Relaxed structures: amorphous Ni72La18Au10

A learned potential made each cell by melting and quenching, and DFT then relaxed it at 0 K.

A cell of the glass, with its volume free (10 Au, 18 La and 72 Ni atoms), relaxed in r2SCAN:
100
Lattice="11.6128 0 0 0 11.6128 0 0 0 11.6128" pbc="T T T"
Ni 5.156 3.606 0.144
La 10.94 1.716 0.199
Au 7.133 7.815 0.159
Ni 8.408 10.482 0.194
Ni 1.286 3.973 0.331
Ni 5.185 6.107 0.265
Ni 7.237 4.892 0.429
Ni 2.156 0.339 0.603
Ni 9.363 6.537 0.775
Ni 0.517 6.194 1.166
La 11.547 9.375 1.24
Ni 9.227 4.353 1.696
Au 6.385 10.534 1.792
Ni 4.267 2.181 1.97
La 7.415 2.294 2.013
Ni 1.732 2.155 2.091
Ni 11.496 4.056 2.171
Ni 5.653 4.559 2.241
Au 4.991 7.895 2.198
Ni 0.43 0.137 2.251
La 3.073 4.804 2.256
Au 8.795 8.681 2.301
Au 9.357 11.498 2.321
Au 2.108 7.688 2.599
La 3.296 10.763 2.826
Ni 10.723 2.008 3.079
Ni 5.472 0.804 3.449
La 7.472 6.064 3.55
Ni 1.242 3.493 3.973
Ni 9.441 3.805 3.959
La 11.184 6.251 3.996
Ni 5.272 3.132 4.085
Ni 3.267 1.873 4.181
Ni 0.955 1.166 4.258
Ni 9.083 8.096 4.75
Au 8.751 1.353 4.76
La 6.81 10.092 4.814
La 10.708 10.615 4.889
Au 1.712 8.99 5.01
Ni 3.224 4.218 5.091
Ni 7.414 3.507 5.17
La 4.164 7.151 5.247
Ni 11.086 2.755 5.364
Ni 4.394 0.177 5.477
Ni 2.135 11.49 5.699
Ni 6.385 1.376 5.784
Ni 5.441 4.755 5.759
Ni 0.937 4.741 5.926
Ni 1.912 2.429 6.059
Ni 9.901 4.596 6.211
Ni 11.189 8.067 6.225
Ni 7.263 7.635 6.34
Ni 4.458 2.568 6.369
Ni 7.599 5.278 6.626
Ni 1.584 6.915 6.598
Ni 3.684 9.863 6.646
Ni 0.194 0.939 6.718
Ni 9.364 6.776 6.729
Ni 9.025 9.341 6.767
Ni 7.889 11.54 6.936
Ni 5.527 8.634 7.425
Ni 5.556 11.071 7.408
Ni 0.262 3.257 7.615
La 8.907 2.475 7.73
Ni 5.734 6.289 7.679
Ni 6.045 3.847 7.832
Ni 10.042 11.301 7.838
La 3.035 4.806 7.946
Ni 11.32 5.637 7.864
La 1.089 9.888 7.915
Ni 3.423 7.747 8.047
La 2.984 0.943 8.291
Ni 6.145 1.533 8.256
Au 10.248 8.159 8.672
Ni 1.151 7.269 8.852
Ni 11.408 1.311 8.975
Ni 4.306 9.763 9.103
La 7.449 9.714 9.166
La 8.333 5.856 9.499
Ni 4.449 2.87 9.553
Ni 10.821 3.645 9.599
Ni 5.324 7.523 9.694
Ni 1.537 2.879 9.794
Ni 5.449 5.113 9.798
Ni 6.763 3.113 10.045
Ni 0.965 5.205 9.983
Ni 10.222 10.869 10.137
Ni 0.356 9.174 10.351
Ni 0.941 11.494 10.355
Au 8.165 1.005 10.459
Ni 11.217 6.955 10.739
Ni 3.238 4.616 10.786
Ni 2.791 10.165 10.854
Ni 8.856 3.526 10.956
La 5.159 0.487 11.112
La 2.797 7.437 11.081
Ni 9.55 8.607 11.097
Ni 5.013 9.273 11.384
Ni 3.03 2.383 11.584
Ni 10.708 4.819 11.578

A cell of the glass, with its volume free (10 Au, 18 La and 72 Ni atoms), relaxed in r2SCAN:
100
Lattice="11.5681 0 0 0 11.5681 0 0 0 11.5681" pbc="T T T"
La 6.294 0.989 0.029
Ni 4.448 10.093 0.061
Ni 6.184 7.201 0.269
Ni 10.487 2.001 0.472
Ni 1.163 1.304 0.593
La 1.608 9.577 0.716
Ni 7.951 5.665 0.82
Ni 3.433 0.609 0.909
La 0.565 4.377 0.947
Ni 8.433 8.06 0.963
La 4.201 5.338 1.228
Ni 4.772 2.672 1.318
Ni 8.629 10.407 1.337
Ni 6.484 9.322 1.434
Ni 6.936 3.641 1.541
Ni 10.892 11.424 1.502
Ni 9.358 3.849 1.665
Ni 2.133 6.936 1.699
Ni 4.335 8.373 1.698
Ni 8.556 1.439 1.917
Au 10.083 6.484 1.931
Ni 2.504 2.743 1.98
Ni 10.489 9.077 2.195
Ni 4.968 10.911 2.172
Ni 1.817 0.469 2.671
Ni 7.147 11.2 2.916
Ni 6.278 1.857 3.001
Ni 3.984 1.181 3.203
Ni 3.103 10.028 3.179
Ni 1.174 8.38 3.324
Ni 8.008 8.973 3.266
Ni 2.382 4.815 3.359
Ni 0.512 6.195 3.402
La 6.818 6.416 3.351
Ni 9.542 10.994 3.439
La 11.011 1.987 3.497
Ni 8.114 3.299 3.593
Ni 4.359 3.427 3.658
Ni 3.389 7.56 3.67
Ni 5.545 8.97 3.661
Ni 2.165 2.447 4.209
Au 9.914 4.927 4.205
Au 0.396 10.572 4.184
Ni 8.164 1.149 4.417
La 10.094 8.108 4.914
Ni 2.59 0.238 4.972
Ni 8.014 10.476 5.143
La 5.342 11.227 5.242
Au 3.945 5.521 5.263
Ni 2.536 9.314 5.295
Ni 1.693 7.076 5.381
Ni 7.04 8.427 5.57
La 6.291 3.305 5.67
Ni 4.564 8.053 5.65
Ni 9.308 2.849 5.766
La 0.964 4.502 5.907
Ni 3.439 3.025 6.077
Ni 1.333 1.669 6.368
Ni 0.501 8.931 6.502
La 10.253 0.028 6.62
Ni 7.56 0.77 6.71
Au 6.123 6.265 6.775
Ni 1.701 10.905 6.944
Ni 3.628 1.021 7.227
La 9.212 5.381 7.245
Ni 3.887 10.069 7.157
Ni 0.077 6.861 7.483
Ni 7.923 9.945 7.452
Ni 5.813 8.736 7.563
Ni 10.958 2.79 7.676
Ni 9.964 8.592 7.78
Ni 8.398 2.698 7.95
La 2.687 7.865 8.05
Ni 7.853 7.597 8.093
Ni 5.798 11.114 8.131
Ni 2.018 2.757 8.309
Au 5.856 2.094 8.427
Ni 0.564 0.793 8.454
La 4.024 4.59 8.682
Ni 6.785 4.619 8.692
Ni 7.848 0.49 9.014
Au 0.419 4.8 9.039
Au 0.427 9.778 9.037
Ni 9.987 1.401 9.322
Ni 9.565 10.518 9.254
Ni 5.58 6.89 9.357
Ni 4.588 9.391 9.401
La 2.985 0.203 9.63
Ni 0.413 2.472 10.136
Ni 7.777 6.364 10.139
La 7.226 9.351 10.247
La 10.432 7.3 10.362
La 8.812 3.581 10.529
Ni 11.412 0.108 10.682
Au 1.923 6.436 10.728
Au 2.947 2.915 10.976
Ni 4.021 7.784 11.006
Ni 6.165 4.789 11.059
Ni 9.023 0.321 11.185
Ni 10.271 9.701 11.386

A cell of the glass, with its volume free (10 Au, 18 La and 72 Ni atoms), relaxed in r2SCAN:
100
Lattice="11.5979 0 0 0 11.5979 0 0 0 11.5979" pbc="T T T"
Ni 5.305 2.67 0.363
Au 3.221 9.517 0.498
Ni 0.171 3.695 0.649
Ni 8.02 4.808 0.71
Au 3.591 0.717 1.002
Ni 9.556 7.077 1.137
Ni 0.243 6.25 1.194
Ni 2.323 5.234 1.303
Ni 7.6 2.412 1.365
Ni 1.258 1.567 1.616
Ni 7.56 0.123 2.003
La 10.258 1.183 1.96
Ni 3.88 3.602 2.046
Ni 7.413 6.627 2.129
Ni 2.013 7.712 2.074
Au 7.141 9.154 2.18
Au 6.348 4.318 2.538
La 4.608 6.779 2.479
Ni 5.54 1.688 2.558
La 10.029 4.65 2.613
Ni 11.149 8.05 2.559
Ni 1.452 3.528 2.742
La 1.049 10.409 2.703
Ni 9.521 10.169 2.868
La 4.693 10.478 3.107
Ni 3.142 1.852 3.378
Ni 1.171 5.919 3.381
Ni 8.996 7.853 3.453
Ni 0.885 1.473 4.172
Ni 2.938 4.622 4.186
Ni 8.061 5.685 4.243
Ni 4.846 3.294 4.339
Ni 10.723 6.551 4.446
Ni 6.83 7.674 4.447
Ni 1.014 8.14 4.417
La 7.701 2.307 4.522
Ni 3.016 6.999 4.507
Ni 10.616 9.22 4.746
Ni 10.336 0.022 4.753
Ni 2.9 0.06 4.842
Ni 0.488 3.999 4.816
Ni 5.07 1.053 4.997
La 7.667 10.356 5.085
Ni 4.8 8.187 5.336
Ni 2.812 9.298 5.311
Ni 10.584 2.248 5.361
Ni 9.849 4.569 5.529
Ni 0.8 10.877 5.463
Ni 4.854 10.422 5.995
Ni 7.631 4.684 6.309
La 2.789 2.531 6.351
La 5.101 5.586 6.381
La 9.195 7.398 6.549
Ni 5.826 2.803 6.562
La 1.201 6.266 6.576
Ni 9.039 0.478 6.755
Ni 0.978 9.015 6.788
Ni 6.501 8.18 6.931
Ni 8.956 2.815 6.979
Ni 10.494 10.193 6.979
Ni 2.68 10.93 7.043
Ni 11.284 3.743 7.191
Ni 4.911 0.683 7.369
La 0.006 1.038 7.888
Ni 7.199 1.452 7.994
Ni 9.348 4.876 7.974
Au 6.781 10.532 8.04
Ni 7.284 6.198 8.306
Ni 7.1 3.798 8.379
Ni 11.128 8.373 8.512
La 4.066 8.843 8.468
Ni 1.474 4.175 8.552
Ni 8.98 9.398 8.674
Ni 1.366 10.1 8.835
Ni 11.252 5.896 8.875
Au 3.101 5.971 9.088
Ni 8.888 0.143 9.159
Au 5.038 2.501 9.213
Au 3.178 0.323 9.288
Ni 9.065 2.501 9.261
Ni 7.065 8.261 9.308
Ni 9.313 7.117 9.506
Ni 10.834 10.544 9.651
Ni 11.086 3.671 9.751
Ni 8.414 4.912 10.022
Ni 10.737 1.284 10.575
Ni 7.217 2.93 10.659
Ni 1.169 5.34 10.724
La 5.564 5.343 10.68
La 0.731 8.059 10.83
La 6.053 0.041 10.919
La 2.377 2.903 10.853
Ni 10.316 5.485 11.175
Ni 7.73 6.94 11.236
Au 1.112 11.4 11.219
Ni 8.499 0.959 11.344
Au 5.658 8.458 11.417
Ni 9.512 3.176 11.512
Ni 3.146 6.985 11.465
La 9.149 9.588 11.579

A cell of the glass, with its volume free (10 Au, 18 La and 72 Ni atoms), relaxed in r2SCAN:
100
Lattice="11.5815 0 0 0 11.5815 0 0 0 11.5815" pbc="T T T"
Au 5.033 1.399 0.097
Ni 2.453 0.13 0.245
Ni 10.084 2.233 0.21
La 5.118 4.712 0.153
Ni 2.569 9.332 0.549
La 11.233 9.851 0.736
La 5.715 8.558 0.766
La 11.089 5.673 0.905
Au 2.815 6.815 1.037
Ni 2.409 4.372 1.117
Ni 8.828 7.981 1.104
Ni 0.739 1.565 1.37
Ni 7.489 5.976 1.53
La 7.632 1.983 1.692
Ni 8.254 10.332 1.694
Ni 4.079 10.742 1.666
Ni 10.215 0.439 1.913
Ni 6.203 11.411 2.241
Ni 1.749 10.969 2.329
Ni 8.909 4.319 2.586
Ni 10.549 2.706 2.744
La 3.547 1.588 2.822
Ni 1.16 3.406 2.826
Au 5.178 6.589 2.908
Ni 9.35 6.594 2.89
Ni 7.408 7.935 3.011
Ni 1.465 5.76 3.125
Ni 9.535 9.05 3.196
Au 3.596 4.413 3.496
Ni 11.432 7.565 3.511
La 2.599 8.507 3.511
Ni 0.495 0.981 3.594
Ni 10.928 4.969 3.811
Ni 11.531 10.208 3.765
Ni 7.254 10.151 3.901
Ni 4.794 10.622 4.004
Ni 6.187 1.032 4.369
La 6.878 4.629 4.443
La 9.212 0.73 4.501
Ni 2.202 11.185 4.662
Ni 9.401 3.59 4.977
Ni 0.716 6.251 5.346
Au 6.248 8.066 5.269
Ni 9.437 9.829 5.421
Ni 4.716 2.952 5.454
La 1.157 3.116 5.465
La 9.325 6.996 5.475
Ni 0.287 8.723 5.545
Ni 4.083 0.681 5.595
Ni 7.267 2.444 6.026
Au 0.161 0.054 6.073
La 3.94 5.965 6.082
Au 3.685 9.667 6.118
Ni 10.712 4.851 6.64
Ni 2.091 7.624 6.672
La 6.518 10.949 6.684
Ni 9.56 2.204 7.02
Ni 8.386 4.422 7.121
Ni 6.515 6.292 7.226
Ni 5.974 3.986 7.339
Ni 5.165 1.805 7.414
Ni 10.682 9.43 7.355
Ni 9.384 11.39 7.448
Ni 3.48 3.668 7.537
Ni 1.487 5.271 7.504
Ni 11.444 7.085 7.464
Ni 1.58 9.698 7.579
Ni 5.276 8.308 7.66
La 2.665 0.936 8.269
La 8.287 8.228 8.277
Ni 0.069 11.214 8.549
Ni 3.899 10.028 8.604
Ni 9.573 5.932 8.803
Ni 4.831 5.146 8.998
La 10.937 3.588 9.06
La 7.43 2.326 9.24
Ni 7.289 5.177 9.151
Ni 0.212 8.696 9.244
Ni 5.451 0.308 9.303
Ni 7.808 11.093 9.313
Ni 9.81 0.983 9.419
La 3.067 7.506 9.45
Ni 4.462 2.741 9.561
Ni 0.334 6.218 9.597
Ni 5.964 7.114 9.629
Ni 5.998 9.538 9.588
Ni 9.923 10.136 9.612
Au 2.381 4.438 9.85
Ni 1.869 10.256 9.964
Au 0.482 1.003 10.55
Ni 10.116 7.697 10.562
Ni 4.186 10.555 10.827
Ni 7.965 6.736 10.856
Ni 8.175 9.297 10.943
Ni 0.963 7.806 11.254
Ni 8.985 0.049 11.42
Ni 2.725 2.405 11.411
Au 8.485 4.294 11.38
Ni 6.642 11.065 11.42
Ni 0.607 3.443 11.54

A cell of the glass, with its volume free (10 Au, 18 La and 72 Ni atoms), relaxed in r2SCAN:
100
Lattice="11.6082 0 0 0 11.6082 0 0 0 11.6082" pbc="T T T"
La 11.203 5.014 0.105
La 2.375 7.206 0.126
Ni 7.035 2.828 0.217
La 9.211 8.576 0.303
Ni 3.291 1.057 0.352
Au 1.046 2.424 0.379
La 6.969 0.225 0.476
Au 9.682 2.206 0.692
Ni 5.182 6.372 0.656
Ni 8.643 4.427 1.112
Au 2.861 9.959 1.204
Ni 7.595 6.45 1.267
Ni 5.035 2.337 1.515
Ni 0.031 7.848 1.631
Ni 6.081 4.492 1.801
Ni 0.294 10.185 1.803
La 5.664 8.861 1.936
Ni 4.619 0.067 1.998
Ni 2.017 4.091 2.199
Ni 9.974 6.222 2.325
Ni 3.565 6.048 2.44
La 1.869 0.766 2.815
Ni 0.888 6.01 2.776
Ni 10.045 9.193 2.868
Au 7.449 2.58 2.979
Ni 5.908 6.513 3.116
La 9.653 0.047 3.23
Ni 4.19 3.936 3.186
Ni 8.283 7.615 3.227
Ni 8.004 5.178 3.283
La 10.799 3.685 3.628
Au 6.467 11.469 3.775
Ni 4.66 1.75 3.865
La 2.08 8.358 3.889
Ni 11.029 7.534 4.02
Ni 3.912 10.992 4.119
Ni 2.299 2.839 4.285
Ni 2.471 5.195 4.435
Ni 6.126 4.447 4.506
Ni 6.776 8.838 4.58
Ni 11.41 9.913 4.793
Ni 9.552 6.002 4.954
Ni 8.263 1.319 5.07
Ni 7.294 6.533 5.143
Ni 9.214 8.849 5.094
Ni 0.33 5.719 5.245
Ni 8.352 3.901 5.365
Au 0.516 1.238 5.486
Ni 4.087 3.604 5.55
Ni 2.006 10.837 5.469
Ni 3.337 1.264 5.818
Ni 7.818 10.637 5.79
La 4.699 6.612 5.965
Ni 10.041 11.538 6.03
Ni 9.965 2.284 6.281
La 4.991 10.413 6.44
La 6.271 2.23 6.492
Ni 2.167 6.417 6.621
Ni 10.32 4.546 6.658
Ni 7.533 8.306 6.767
Au 2.396 8.979 7.049
La 1.601 3.59 7.119
La 10.959 7.582 7.098
Ni 0.211 10.519 7.157
Ni 9.339 9.889 7.459
Ni 2.167 0.352 7.618
Ni 8.377 0.661 7.601
Ni 8.792 3.192 8.05
La 7.606 5.66 8.008
Au 4.542 4.32 8.052
Ni 7.055 10.162 8.097
Ni 4.132 1.582 8.303
Ni 5.882 8.122 8.603
Ni 3.468 7.366 8.703
Ni 6.284 0.576 9
La 10.899 1.395 9.021
Ni 10.376 4.973 8.958
Au 1.334 5.826 9.143
Ni 8.451 8.351 9.104
Ni 1.242 8.427 9.187
Ni 6.512 3.136 9.405
Ni 10.675 9.617 9.364
Ni 1.07 10.814 9.35
Ni 8.63 10.879 9.642
Ni 2.227 1.343 9.799
Ni 5.103 6.076 9.781
Ni 8.197 1.587 9.909
Ni 10.85 7.287 9.909
La 3.817 10.567 9.861
Ni 8.743 3.8 10.339
Ni 6.642 9.695 10.38
Ni 8.85 6.157 10.511
Ni 5.051 1.728 10.645
Ni 4.719 8.21 10.693
Ni 6.863 7.394 10.787
Ni 6.801 5.022 11.06
La 3.731 3.946 11.197
Ni 0.5 9.267 11.25
Au 10.329 11.299 11.573
Ni 1.254 11.539 11.551

A cell of the glass, with its volume free (10 Au, 18 La and 72 Ni atoms), relaxed in r2SCAN:
100
Lattice="11.604 0 0 0 11.604 0 0 0 11.604" pbc="T T T"
Ni 8.361 8.68 0.048
Ni 9.64 10.628 0
Ni 10.77 1.1 0.107
Ni 0.404 10.528 0.233
Ni 9.799 6.799 0.512
Au 4.372 7.609 0.473
La 1.167 7.717 0.486
Ni 3.081 1.176 0.567
Ni 2.818 5.557 0.684
La 11.324 3.933 0.778
Ni 6.272 9.249 0.933
La 8.219 1.669 1.079
Ni 2.485 3.305 1.445
Au 6.612 4.14 1.376
Ni 10.329 8.858 1.59
Ni 1.035 0.758 1.707
Ni 5.059 1.968 1.744
Ni 6.242 11.489 1.821
Ni 8.277 10.234 1.964
La 3.795 10.314 1.962
Ni 10.54 11.205 2.109
Ni 8.941 4.915 2.155
La 7.354 7.203 2.389
Ni 0.812 9.897 2.585
Ni 3.027 7.274 2.718
Ni 10.696 1.839 2.751
Au 1.346 5.403 2.838
Ni 10.509 6.603 2.771
Ni 3.101 1.415 2.878
Ni 1.178 2.688 3.28
La 4.256 4.828 3.42
Ni 10.838 4.139 3.55
Ni 8.799 2.989 3.659
Ni 0.763 7.82 3.758
Ni 7 4.39 3.942
Au 9.004 0.395 4.109
Ni 2.575 9.255 4.064
Au 4.877 8.075 4.234
Au 6.858 10.05 4.182
La 6.127 1.613 4.352
La 9.891 8.894 4.356
Ni 9.052 5.502 4.487
Ni 3.538 11.446 4.647
La 0.724 0.214 4.75
Ni 11.361 5.968 4.95
Ni 1.185 4.082 5.111
Au 3.16 2.406 5.151
Ni 6.849 6.394 5.151
Ni 2.259 6.513 5.163
Ni 5.511 4.27 6.008
La 10.207 3.057 6.109
Ni 4.567 6.471 6.164
Ni 7.837 4.373 6.284
Ni 0.495 7.683 6.308
Ni 3.085 4.56 6.408
Ni 6.254 8.376 6.393
Au 5.327 10.83 6.472
La 2.758 9.107 6.733
Ni 2.846 0.52 6.804
Ni 0.817 5.301 7.061
Ni 1.356 2.591 7.171
La 9.549 6.767 7.254
La 8.384 11.255 7.284
Ni 6.636 6.096 7.483
Au 11 9.624 7.462
Ni 2.716 6.543 7.701
Ni 0.806 0.134 7.82
La 4.663 1.968 7.905
Ni 6.504 3.83 8.242
Ni 4.557 5.074 8.185
Ni 8.3 2.381 8.311
Ni 4.862 7.512 8.319
Ni 10.679 1.639 8.439
Ni 7.319 8.235 8.422
Ni 2.443 4.161 8.673
Ni 11.581 3.919 8.767
Ni 8.647 4.749 8.819
Ni 2.953 10.916 8.758
Au 0.636 7.261 8.965
Ni 8.748 9.745 9.5
Ni 1.087 9.77 9.616
Ni 10.815 11.092 9.595
Ni 3.093 8.561 9.704
La 5.514 9.856 9.674
Ni 6.672 1.2 9.768
Ni 8.877 7.16 9.922
Ni 8.951 0.795 9.967
Ni 3.372 6.211 9.977
La 1.366 1.576 10.097
Ni 9.797 3.053 10.14
Ni 10.597 5.58 10.115
Ni 7.3 3.351 10.383
Ni 1.324 5.103 10.424
La 6.423 6.235 10.381
Ni 10.646 8.678 10.561
La 4.374 3.49 10.992
Ni 2.76 10.735 11.04
Ni 7.341 10.987 11.224
Ni 5.105 0.506 11.339
Ni 8.698 4.883 11.38
